Relaxed point defects in Sc5Rh2Ga4 (Pbam)

Each is one defect in a periodic cell, named by the atoms that it adds and removes. Nearby atoms may have rearranged, and its site needn't be the most stable one. Unless it was free, the lattice is the bulk crystal's, which may come from another functional.

One Sc vacancy (Ga32Rh16Sc39), relaxed in r2SCAN:
87
Lattice="-7.3279 0 6.5437 -14.6558 0 0 -29.3117 -16.6337 0" pbc="T T T"
Sc -31.766 -15.362 0
Sc -39.489 -15.276 0
Sc -34.964 -13.051 0
Sc -27.695 -13.053 0
Sc -31.206 -11.884 0
Sc -23.945 -11.894 0
Sc -28.473 -9.666 0
Sc -21.133 -9.675 0
Sc -25.662 -8.306 0
Sc -18.306 -8.328 0
Sc -22.834 -6.958 0
Sc -15.495 -6.968 0
Sc -20.023 -4.74 0
Sc -12.762 -4.75 0
Sc -16.273 -3.581 0
Sc -9.004 -3.582 0
Sc -4.479 -1.358 0
Sc -12.202 -1.272 0
Sc -7.328 0 0
Ga -34.423 -15.519 1.508
Ga -9.544 -1.115 1.508
Ga -41.912 -15.481 1.604
Rh -32.757 -13.43 1.566
Rh -25.538 -13.382 1.616
Rh -36.527 -11.564 1.646
Ga -33.6 -10.839 1.555
Ga -26.295 -10.795 1.569
Ga -23.522 -9.42 1.626
Ga -20.445 -7.214 1.626
Ga -25.023 -5.795 1.555
Ga -17.673 -5.839 1.569
Rh -22.096 -5.07 1.646
Rh -18.429 -3.251 1.616
Rh -11.21 -3.204 1.566
Ga -16.711 -1.152 1.604
Ga -37.277 -14.129 1.698
Rh -29.188 -11.549 1.7
Ga -30.831 -9.421 1.651
Ga -27.793 -7.213 1.651
Rh -14.78 -5.085 1.7
Ga -6.691 -2.504 1.698
Ga -29.896 -14.096 1.902
Ga -14.072 -2.538 1.902
Sc -34.856 -13.045 3.223
Sc -23.768 -3.589 3.223
Sc -39.455 -15.29 3.26
Sc -32.127 -15.29 3.283
Sc -27.528 -13.045 3.32
Sc -38.701 -11.828 3.257
Sc -31.373 -11.828 3.286
Sc -28.434 -9.674 3.29
Sc -21.106 -9.674 3.253
Sc -25.648 -8.317 3.272
Sc -18.32 -8.317 3.272
Sc -30.189 -6.96 3.29
Sc -22.861 -6.96 3.253
Sc -19.923 -4.806 3.257
Sc -12.595 -4.806 3.286
Sc -16.44 -3.589 3.32
Sc -19.168 -1.343 3.26
Sc -11.84 -1.343 3.283
Sc -14.656 0 3.266
Sc -7.328 0 3.278
Ga -37.224 -14.096 4.642
Ga -21.4 -2.538 4.642
Ga -44.604 -14.129 4.846
Rh -36.516 -11.549 4.844
Rh -22.108 -5.085 4.844
Ga -14.019 -2.504 4.846
Ga -34.584 -15.481 4.94
Rh -32.866 -13.382 4.927
Rh -29.199 -11.564 4.897
Ga -30.85 -9.42 4.917
Ga -23.503 -9.421 4.892
Ga -27.773 -7.214 4.917
Ga -20.465 -7.213 4.892
Rh -14.768 -5.07 4.897
Rh -25.757 -3.251 4.927
Ga -9.383 -1.152 4.94
Ga -41.751 -15.519 5.035
Rh -40.085 -13.43 4.978
Ga -33.623 -10.795 4.975
Ga -26.273 -10.839 4.989
Ga -25.001 -5.839 4.975
Ga -17.695 -5.795 4.989
Rh -18.538 -3.204 4.978
Ga -16.872 -1.115 5.035
